Relaxed structures: P4/mmm Ba2Nb5O9(001) on Fm-3m TiN(100)

1 cell of Ba2Nb5O9(001) on 2 of TiN(100), with [010] along [001]; the film is strained by +1.6% and +1.6% in the plane and −0.9% along its normal. The learned potential PET-MAD placed the film on the substrate, for up to three pairs of terminations. DFT then relaxed up to 6 Å on each side of the interface, with the rest of the substrate held and the rest of the film rigid, and the same atoms of each slab alone.

The interface (Ba2N12Nb5O9Ti12), relaxed in r2SCAN+rVV10:
40
Lattice="2.9929 2.9929 0 -2.9929 2.9929 0 0 0 35.84" pbc="T T F"
N -2.991 2.993 6.5
N 0.001 2.993 6.5
Ti -1.496 4.487 6.683
Ti 1.497 4.487 6.683
Ti -0.002 2.991 8.684
Ti 2.991 2.991 8.684
N -1.497 4.488 8.664
N 1.496 4.488 8.664
Ti 1.494 1.496 10.764
N 0 2.992 10.793
Ti 1.494 4.489 10.764
N 0 5.984 10.793
N 1.495 1.496 12.868
Ti -0.001 2.992 12.915
Ti 2.991 2.993 12.915
N 1.494 4.489 12.883
Ti 1.495 1.496 14.987
N -0.002 2.992 15.039
N 2.992 2.992 15.039
Ti 1.495 4.488 14.991
N 1.496 1.496 17.078
Ti -0.001 2.992 17.122
Ti 2.992 2.992 17.122
N 1.496 4.489 17.124
O 0 0 19.214
O 0 2.991 19.214
Nb 1.495 4.488 19.308
O 1.496 1.495 21.282
Nb -0.002 2.991 21.294
Nb 2.99 2.993 21.294
Nb 1.494 4.487 23.237
O -0.002 2.991 23.399
O 2.992 2.992 23.399
Ba 1.499 1.498 25.227
O 1.489 4.484 25.379
Nb 1.495 4.49 27.344
O 0 0.002 27.355
O -0.004 2.987 27.355
Ba -1.489 4.493 29.128
O 1.483 4.478 29.299

The strained slab of P4/mmm Ba2Nb5O9(001) alone (Ba2Nb5O9), relaxed in r2SCAN+rVV10:
16
Lattice="2.9929 2.9929 0 -2.9929 2.9929 0 0 0 24" pbc="T T F"
O 0.002 0.007 6.972
O 0.001 2.999 6.973
Nb -1.497 1.503 7.072
Nb -2.987 2.994 9.007
Nb 0.003 3.002 9.007
O 1.496 1.503 9.081
Nb -1.498 1.503 11.023
O 0 0.007 11.144
O 0 2.998 11.144
Ba 1.5 1.506 12.983
O 1.491 4.492 13.135
O 0.001 0.01 15.11
Nb -1.496 1.505 15.099
O -0.002 2.995 15.111
Ba 1.506 1.508 16.883
O 1.484 4.486 17.054

The interface (Ba2N12Nb5O9Ti12), relaxed in r2SCAN+rVV10:
40
Lattice="2.9929 2.9929 0 -2.9929 2.9929 0 0 0 38.4" pbc="T T F"
N -2.991 2.993 7.641
N 0.001 2.993 7.641
Ti -1.496 4.487 7.823
Ti 1.497 4.487 7.823
Ti -0.002 2.991 9.824
Ti 2.991 2.991 9.824
N -1.497 4.488 9.804
N 1.496 4.488 9.804
Ti 1.494 1.496 11.904
N 0 2.992 11.934
Ti 1.494 4.489 11.904
N 0 5.984 11.934
N 1.494 1.496 14.005
Ti 2.991 2.992 14.045
N 1.495 4.489 14.005
Ti -0.002 2.993 14.063
Ti 1.495 1.496 16.123
N 2.99 2.993 16.11
Ti 1.493 4.489 16.123
N -0.003 2.992 16.198
Ti 2.991 2.993 18.025
N 1.493 1.497 18.323
Ti -0.004 2.993 18.319
N 1.493 4.489 18.323
O -0.009 2.994 20.659
Ba 2.976 2.995 20.895
O 1.483 1.497 22.642
Nb -0.015 2.995 22.62
O 1.483 4.492 22.642
O -0.013 2.995 24.582
Ba 2.98 2.994 24.743
O 1.484 1.498 26.567
O 1.483 4.49 26.569
Nb -0.012 2.994 26.697
O 2.98 2.992 28.631
Nb 1.49 1.492 28.724
Nb 1.482 4.49 28.726
Nb -0.007 3.002 30.644
O 1.487 1.5 30.765
O 1.482 4.491 30.766

The strained slab of P4/mmm Ba2Nb5O9(001) alone (Ba2Nb5O9), relaxed in r2SCAN+rVV10:
16
Lattice="2.9929 2.9929 0 -2.9929 2.9929 0 0 0 24" pbc="T T F"
O -0.021 2.998 6.977
Ba 2.983 3 7.095
O 1.482 1.504 8.893
Nb -0.012 2.999 8.905
O 1.481 4.494 8.893
O -0.017 2.999 10.872
Ba 2.979 2.998 11.05
O 1.482 1.502 12.861
O 1.481 4.493 12.862
Nb -0.014 2.998 12.99
O 2.978 2.996 14.924
Nb 1.488 1.496 15.018
Nb 1.479 4.494 15.02
Nb -0.01 3.006 16.938
O 1.485 1.504 17.059
O 1.48 4.495 17.06
